Relaxed surfaces of Ni3Si (Pm-3n)

Miller indices refer to the conventional cell with roughly a = 4.4 Å. A slab's termination, or an adsorbate's site, needn't be the most stable one. Unless it was free, the lattice is the bulk crystal's, which may come from another functional.

A (111) slab (60 Ni and 20 Si atoms), relaxed in r2SCAN with the first 26 atoms held:
80
Lattice="6.2259 0 0 0 10.7836 0 0 0 26.6886" pbc="T T F"
Si 3.113 1.797 11.438
Si 0 7.189 11.438
Ni 0.778 2.247 12.073
Ni 4.669 3.595 12.073
Ni 0.778 4.943 12.073
Ni 3.891 7.638 12.073
Ni 1.556 8.986 12.073
Ni 3.891 10.334 12.073
Si 0 0 12.709
Si 3.113 5.392 12.709
Ni 2.335 0.449 13.344
Ni 4.669 1.797 13.344
Ni 2.335 3.145 13.344
Ni 5.448 5.841 13.344
Ni 1.556 7.189 13.344
Ni 5.448 8.537 13.344
Si 0 3.595 13.98
Si 3.113 8.986 13.98
Ni 4.669 0 14.615
Ni 0.778 1.348 14.615
Ni 3.891 4.044 14.615
Ni 1.556 5.392 14.615
Ni 3.891 6.74 14.615
Ni 0.778 9.436 14.615
Si 3.113 1.797 15.251
Si 0 7.189 15.251
Si 1.804 2.039 7.289
Ni 3.594 3.374 7.353
Ni 3.79 1.022 7.678
Si 0.205 6.627 7.705
Ni 6.026 8.834 7.665
Ni 5.93 2.178 8.145
Ni 1.394 4.147 8.153
Ni 2.378 7.108 8.165
Ni 3.663 9.302 8.163
Ni 1.527 10.757 8.172
Ni 5.276 4.711 8.255
Si 5.579 10.727 8.85
Si 3.231 5.218 8.985
Ni 4.688 7.211 9.114
Ni 1.678 2.091 9.614
Ni 4.114 2.92 9.568
Ni 1.026 8.386 9.597
Ni 0.58 5.763 9.716
Ni 3.416 0.251 9.788
Si 0.008 3.567 10.21
Si 3.125 8.817 10.282
Ni 1.21 0.023 10.659
Ni 5.421 9.284 10.727
Ni 5.336 1.236 10.801
Ni 2.469 4.052 10.811
Ni 4.641 5.542 10.838
Ni 2.341 6.619 10.793
Ni 5.336 2.359 15.888
Ni 2.341 7.759 15.896
Ni 4.641 8.837 15.851
Ni 2.469 10.327 15.878
Ni 1.21 3.571 16.03
Ni 5.421 5.095 15.961
Si 3.125 5.561 16.406
Si 0.008 0.028 16.478
Ni 3.416 3.344 16.901
Ni 0.58 8.616 16.973
Ni 4.114 0.675 17.121
Ni 1.678 1.504 17.074
Ni 1.026 5.993 17.092
Ni 4.688 7.167 17.575
Si 3.231 9.161 17.704
Si 5.579 3.651 17.839
Ni 5.276 9.668 18.434
Ni 5.93 1.416 18.544
Ni 1.527 3.621 18.516
Ni 3.663 5.076 18.525
Ni 2.378 7.27 18.524
Ni 1.394 10.231 18.535
Ni 3.79 2.572 19.011
Ni 6.026 5.545 19.024
Si 0.205 7.751 18.983
Ni 3.594 0.22 19.336
Si 1.804 1.555 19.4

A (111) slab (30 Ni and 10 Si atoms), relaxed in r2SCAN with the first 16 atoms held:
40
Lattice="6.2259 0 0 3.113 5.3918 0 0 0 26.0532" pbc="T T F"
Ni 4.669 0 10.803
Ni 0.778 1.348 10.803
Ni 3.891 4.044 10.803
Si 6.226 3.595 11.438
Ni 2.335 0.449 12.073
Ni 4.669 1.797 12.073
Ni 2.335 3.145 12.073
Si 0 0 12.709
Ni 7.004 2.247 13.344
Ni 4.669 3.595 13.344
Ni 7.004 4.943 13.344
Si 3.113 1.797 13.98
Ni 1.556 0 14.615
Ni 5.448 1.348 14.615
Ni 2.335 4.044 14.615
Si 6.226 3.595 15.251
Ni 5.879 1.409 7.153
Ni 8.293 4.387 7.153
Ni 4.507 4.988 7.153
Si 6.226 3.595 7.751
Ni 4 0.658 8.31
Ni 1.682 1.599 8.31
Ni 3.656 3.135 8.31
Si 0 0 8.998
Ni 5.392 2.322 9.545
Ni 7.745 3.509 9.545
Ni 5.54 4.953 9.545
Si 3.113 1.797 10.241
Ni 3.83 0.384 15.82
Ni 1.53 1.883 15.82
Ni 3.979 3.125 15.82
Si 0 0 16.595
Ni 5.519 2.148 17.173
Ni 7.832 3.705 17.173
Ni 5.327 4.93 17.173
Si 3.113 1.797 17.523
Ni 4.481 0.255 18.398
Ni 1.093 1.383 18.398
Ni 3.764 3.754 18.398
Si 6.226 3.595 18.779

A (211) slab (36 Ni and 12 Si atoms), relaxed in r2SCAN with the first 16 atoms held:
48
Lattice="6.2259 0 0 0 7.6252 0 0 0 23.865" pbc="T T F"
Ni 3.891 1.906 10.585
Ni 2.335 5.719 10.585
Si 0 1.271 11.034
Ni 1.556 3.177 11.034
Si 0 5.083 11.034
Ni 4.669 6.99 11.034
Ni 2.335 0.635 11.483
Ni 3.891 4.448 11.483
Ni 5.448 3.177 12.382
Ni 0.778 6.99 12.382
Ni 4.669 0.635 12.831
Si 3.113 2.542 12.831
Ni 1.556 4.448 12.831
Si 3.113 6.354 12.831
Ni 0.778 1.906 13.28
Ni 5.448 5.719 13.28
Ni 1.986 3.413 7.228
Ni 4.24 7.226 7.228
Ni 1.714 0.394 7.39
Ni 4.512 4.207 7.39
Si 6.115 2.581 7.621
Si 0.111 6.393 7.621
Ni 3.69 1.99 7.943
Ni 2.536 5.803 7.943
Ni 5.441 0.807 8.842
Ni 0.785 4.619 8.842
Ni 1.528 1.845 9.177
Ni 4.698 5.658 9.177
Si 3.138 0.018 9.29
Si 3.087 3.831 9.29
Ni 5.485 3.237 9.773
Ni 0.741 7.05 9.773
Ni 2.372 0.575 14.092
Ni 3.854 4.388 14.092
Si 0.025 3.794 14.575
Si 6.2 7.607 14.575
Ni 4.641 1.967 14.688
Ni 1.585 5.78 14.688
Ni 2.328 3.006 15.023
Ni 3.898 6.818 15.023
Ni 0.577 1.822 15.922
Ni 5.649 5.635 15.922
Si 3.002 1.232 16.244
Si 3.224 5.045 16.244
Ni 4.827 3.418 16.475
Ni 1.399 7.231 16.475
Ni 5.099 0.399 16.637
Ni 1.127 4.212 16.637

A (321) slab (54 Ni and 18 Si atoms), relaxed in r2SCAN with the first 24 atoms held:
72
Lattice="7.6252 0 0 2.5417 9.5103 0 0 0 23.981" pbc="T T F"
Ni 6.99 4.246 10.52
Ni 5.719 6.623 10.52
Ni 1.906 1.019 10.814
Ni 3.177 5.774 10.814
Si 3.813 8.152 10.814
Si 7.625 8.152 10.814
Ni 6.99 0.17 11.108
Ni 5.719 2.547 11.108
Ni 4.448 0.849 11.696
Ni 3.177 3.227 11.696
Ni 0.635 2.378 11.991
Si 1.271 4.755 11.991
Si 5.083 4.755 11.991
Ni 1.906 7.133 11.991
Ni 6.99 6.284 12.285
Ni 5.719 8.661 12.285
Ni 4.448 6.963 12.873
Ni 3.177 9.34 12.873
Si 2.542 1.359 13.167
Si 6.354 1.359 13.167
Ni 6.99 3.736 13.167
Ni 8.261 8.491 13.167
Ni 4.448 2.887 13.461
Ni 3.177 5.265 13.461
Ni 2.674 7.953 7.14
Ni 4.616 5.414 7.323
Si 4.603 9.201 7.312
Ni 7.082 1.028 7.462
Ni 6.21 7.63 7.518
Si 8.2 8.723 7.503
Ni 4.019 0.897 7.554
Ni 8.354 6.421 7.652
Ni 3.397 3.44 7.856
Ni 8.035 3.931 8.069
Ni 1.837 1.808 8.242
Ni 5.797 2.881 8.376
Si 2.582 5.488 8.52
Si 6.426 5.502 8.563
Ni 4.186 7.167 8.783
Ni 3.261 9.472 9.067
Ni 5.559 0.589 9.35
Ni 9.43 7.807 9.429
Ni 5.826 9.006 9.579
Si 3.773 2.061 9.671
Si 7.575 2.085 9.654
Ni 4.614 4.394 9.691
Ni 1.818 3.662 9.886
Ni 8.304 5.989 10.072
Ni 1.863 3.521 13.909
Ni 8.349 5.848 14.095
Ni 5.553 5.117 14.29
Si 2.592 7.425 14.327
Si 6.394 7.449 14.31
Ni 4.341 0.505 14.402
Ni 0.737 1.703 14.552
Ni 4.608 8.921 14.631
Ni 6.906 0.039 14.914
Ni 5.981 2.344 15.198
Si 3.74 4.008 15.418
Si 7.585 4.023 15.461
Ni 4.37 6.629 15.605
Ni 8.33 7.702 15.739
Ni 2.132 5.579 15.912
Ni 6.77 6.07 16.125
Ni 1.813 3.089 16.329
Ni 6.148 8.614 16.427
Si 1.967 0.787 16.478
Ni 3.957 1.881 16.463
Ni 3.085 8.482 16.519
Si 5.564 0.309 16.669
Ni 5.551 4.096 16.658
Ni 7.493 1.557 16.841

A (110) slab (48 Ni and 16 Si atoms), relaxed in r2SCAN with the first 20 atoms held:
64
Lattice="4.4024 0 0 0 12.4519 0 0 0 26.4319" pbc="T T F"
Si 0 0 11.659
Si 2.201 3.113 11.659
Si 0 6.226 11.659
Si 2.201 9.339 11.659
Ni 2.201 0.778 12.438
Ni 0 2.335 12.438
Ni 2.201 7.004 12.438
Ni 0 8.561 12.438
Ni 1.101 4.669 13.216
Ni 3.302 4.669 13.216
Ni 1.101 10.895 13.216
Ni 3.302 10.895 13.216
Ni 0 0.778 13.994
Ni 2.201 2.335 13.994
Ni 0 7.004 13.994
Ni 2.201 8.561 13.994
Si 2.201 0 14.772
Si 0 3.113 14.772
Si 2.201 6.226 14.772
Si 0 9.339 14.772
Ni 1.101 10.895 7.393
Ni 3.302 10.895 7.393
Ni 0 1.025 7.75
Ni 2.201 1.954 7.816
Ni 0 7.384 7.816
Ni 2.201 8.314 7.75
Si 0 3.113 8.641
Si 2.201 6.226 8.641
Si 0 9.384 8.699
Si 2.201 12.407 8.699
Ni 2.201 3.861 9.123
Ni 0 5.478 9.123
Ni 2.201 9.923 9.38
Ni 0 11.868 9.38
Ni 1.101 1.604 10.179
Ni 3.301 1.604 10.179
Ni 1.1 7.735 10.179
Ni 3.303 7.735 10.179
Ni 0 3.963 10.85
Ni 2.201 5.376 10.85
Ni 0 10.162 10.881
Ni 2.201 11.629 10.881
Ni 2.201 3.936 15.551
Ni 0 5.403 15.551
Ni 2.201 10.189 15.582
Ni 0 11.602 15.582
Ni 1.101 1.509 16.253
Ni 3.301 1.509 16.253
Ni 1.1 7.83 16.253
Ni 3.303 7.83 16.253
Ni 0 3.697 17.052
Ni 2.201 5.642 17.052
Ni 0 10.087 17.309
Ni 2.201 11.704 17.309
Si 2.201 3.158 17.733
Si 0 6.181 17.733
Si 0 0 17.791
Si 2.201 9.339 17.791
Ni 2.201 1.159 18.616
Ni 0 8.18 18.616
Ni 0 2.088 18.682
Ni 2.201 7.251 18.682
Ni 1.101 4.669 19.039
Ni 3.302 4.669 19.039

A (210) slab (72 Ni and 24 Si atoms), relaxed in r2SCAN with the first 34 atoms held:
96
Lattice="8.8048 0 0 0 9.8441 0 0 0 25.7929" pbc="T T F"
Si 0 1.969 10.928
Si 4.402 1.969 10.928
Ni 0 5.906 11.42
Ni 4.402 5.906 11.42
Ni 1.101 0 11.912
Ni 3.302 0 11.912
Ni 5.503 0 11.912
Ni 7.704 0 11.912
Ni 2.201 2.461 11.912
Ni 6.604 2.461 11.912
Si 2.201 4.922 11.912
Si 6.604 4.922 11.912
Ni 2.201 7.383 11.912
Ni 6.604 7.383 11.912
Ni 0 3.938 12.404
Ni 4.402 3.938 12.404
Si 0 7.875 12.896
Si 4.402 7.875 12.896
Ni 0 1.969 13.389
Ni 4.402 1.969 13.389
Si 2.201 0.984 13.881
Si 6.604 0.984 13.881
Ni 2.201 3.445 13.881
Ni 6.604 3.445 13.881
Ni 1.101 5.906 13.881
Ni 3.302 5.906 13.881
Ni 5.503 5.906 13.881
Ni 7.704 5.906 13.881
Ni 2.201 8.367 13.881
Ni 6.604 8.367 13.881
Ni 0 0 14.373
Ni 4.402 0 14.373
Si 0 3.938 14.865
Si 4.402 3.938 14.865
Si 0 9.614 7.268
Ni 4.402 4.319 7.645
Ni 0 4.236 7.724
Ni 2.11 0.262 7.878
Ni 6.695 0.262 7.878
Ni 2.19 5.173 7.911
Ni 6.615 5.173 7.911
Ni 0 1.956 8.127
Si 2.183 2.902 8.055
Si 6.621 2.902 8.055
Ni 1.124 7.845 8.232
Ni 7.681 7.845 8.232
Ni 3.308 7.879 8.331
Ni 5.497 7.879 8.331
Ni 4.402 2.21 8.547
Si 0 5.974 9.078
Si 4.402 5.967 9.083
Ni 4.402 0.081 9.338
Ni 0 0.148 9.557
Ni 2.268 1.451 9.858
Ni 6.537 1.451 9.858
Ni 2.189 6.3 9.909
Ni 6.616 6.3 9.909
Ni 1.1 3.855 9.999
Ni 7.705 3.855 9.999
Ni 3.3 3.969 10.02
Ni 5.505 3.969 10.02
Si 2.188 8.911 10.021
Si 6.617 8.911 10.021
Ni 0 7.958 10.531
Ni 4.402 7.999 10.559
Ni 0 7.751 15.234
Ni 4.402 7.793 15.261
Ni 1.103 1.937 15.772
Ni 7.702 1.937 15.772
Ni 3.302 2.052 15.794
Ni 5.503 2.052 15.794
Si 2.214 6.839 15.772
Si 6.59 6.839 15.772
Ni 2.135 4.455 15.935
Ni 6.67 4.455 15.935
Ni 2.213 9.45 15.884
Ni 6.591 9.45 15.884
Ni 4.402 5.758 16.236
Ni 0 5.826 16.455
Si 0 9.784 16.71
Si 4.402 9.776 16.714
Ni 0 3.697 17.246
Ni 1.095 7.871 17.462
Ni 7.71 7.871 17.462
Ni 3.279 7.905 17.561
Ni 5.526 7.905 17.561
Si 2.219 3.004 17.738
Si 6.586 3.004 17.738
Ni 4.402 3.95 17.666
Ni 2.212 0.733 17.882
Ni 6.593 0.733 17.882
Ni 2.292 5.644 17.915
Ni 6.512 5.644 17.915
Ni 0 1.588 18.148
Ni 4.402 1.671 18.069
Si 4.402 6.137 18.525

A (221) slab (84 Ni and 28 Si atoms), relaxed in r2SCAN with the first 42 atoms held:
112
Lattice="9.8441 0 0 -3.9376 11.8129 0 0 0 24.2523" pbc="T T F"
Ni 8.86 1.313 10.292
Ni 6.891 7.219 10.292
Ni 2.953 0.164 10.659
Si 4.922 1.641 10.659
Ni 6.891 3.117 10.659
Ni 0.984 6.071 10.659
Si 2.953 7.547 10.659
Ni 4.922 9.024 10.659
Ni 0.984 1.969 11.026
Ni -0.984 7.875 11.026
Ni -1.477 5.25 11.392
Ni 3.445 5.25 11.392
Si 5.906 5.25 11.392
Ni -3.445 11.157 11.392
Ni 1.477 11.157 11.392
Si 3.938 11.157 11.392
Ni 2.953 2.625 11.759
Ni 0.984 8.532 11.759
Ni 6.891 1.477 12.126
Si -0.984 2.953 12.126
Ni 0.984 4.43 12.126
Ni 4.922 7.383 12.126
Si -2.953 8.86 12.126
Ni -0.984 10.336 12.126
Ni 4.922 3.281 12.493
Ni 2.953 9.188 12.493
Si 1.969 0.656 12.86
Ni 4.43 0.656 12.86
Ni 9.352 0.656 12.86
Si 0 6.563 12.86
Ni 2.461 6.563 12.86
Ni 7.383 6.563 12.86
Ni 6.891 3.938 13.227
Ni 4.922 9.844 13.227
Ni 0.984 2.789 13.594
Si 2.953 4.266 13.594
Ni 4.922 5.742 13.594
Ni -0.984 8.696 13.594
Si 0.984 10.172 13.594
Ni 2.953 11.649 13.594
Ni -0.984 4.594 13.96
Ni -2.953 10.5 13.96
Ni 2.184 0.968 7.33
Ni 6.421 1.157 7.387
Si 4.28 1.947 7.432
Ni 5.85 3.566 7.562
Ni -1.511 4.58 7.64
Ni -3.295 10.617 7.584
Ni 6.609 6.669 7.746
Ni 8.888 0.791 7.769
Ni 2.997 3.842 7.76
Si 4.66 5.421 7.845
Ni 1.079 9.812 7.888
Si 3.073 10.839 7.901
Ni 0.728 5.028 8.301
Ni -1.108 10.713 8.27
Ni 0.685 2.509 8.416
Ni -1.38 8.283 8.405
Ni 3.673 8.421 8.394
Si 7.766 2.622 8.55
Si 5.965 8.631 8.59
Ni 4.654 0.183 8.829
Ni 2.716 6.003 8.897
Si -0.992 6.207 9.235
Ni 0.971 7.84 9.153
Ni 4.87 10.795 9.225
Si 1.013 0.333 9.263
Ni 2.954 2.036 9.315
Ni 6.773 4.988 9.306
Ni 6.777 0.579 9.717
Ni 4.812 6.625 9.697
Ni 4.59 3.855 9.814
Ni -0.511 3.774 9.939
Ni 2.535 9.738 9.928
Si 1.963 3.986 9.965
Ni -2.397 9.701 9.982
Si 0.055 9.814 10.019
Si 3.883 7.906 14.233
Si 5.912 1.92 14.287
Ni 8.386 2.132 14.313
Ni 1.403 7.982 14.324
Ni 6.335 8.018 14.271
Ni 3.286 2.052 14.438
Ni 1.098 5.327 14.535
Ni -0.875 11.094 14.556
Ni 1.102 0.919 14.947
Ni 4.921 3.871 14.937
Si 6.862 5.573 14.99
Ni -0.933 6.924 15.027
Si 4.93 11.512 15.017
Ni 2.966 9.88 15.099
Ni 3.221 5.723 15.423
Ni 1.222 11.716 15.356
Si 0.109 3.285 15.702
Si -2.027 9.088 15.662
Ni 7.19 3.398 15.837
Ni 5.317 9.436 15.847
Ni 0.265 9.298 15.858
Ni 7.147 0.879 15.951
Ni 5.046 7.006 15.983
Si 3.215 0.486 16.407
Si 0.864 6.88 16.351
Ni 2.859 7.908 16.365
Ni 4.879 2.065 16.492
Ni -1.012 5.116 16.484
Ni -2.672 11.05 16.506
Ni 9.386 1.327 16.612
Ni 2.025 2.34 16.69
Ni 7.233 7.102 16.668
Si 3.596 3.959 16.82
Ni 1.454 4.749 16.866
Ni 5.691 4.939 16.923
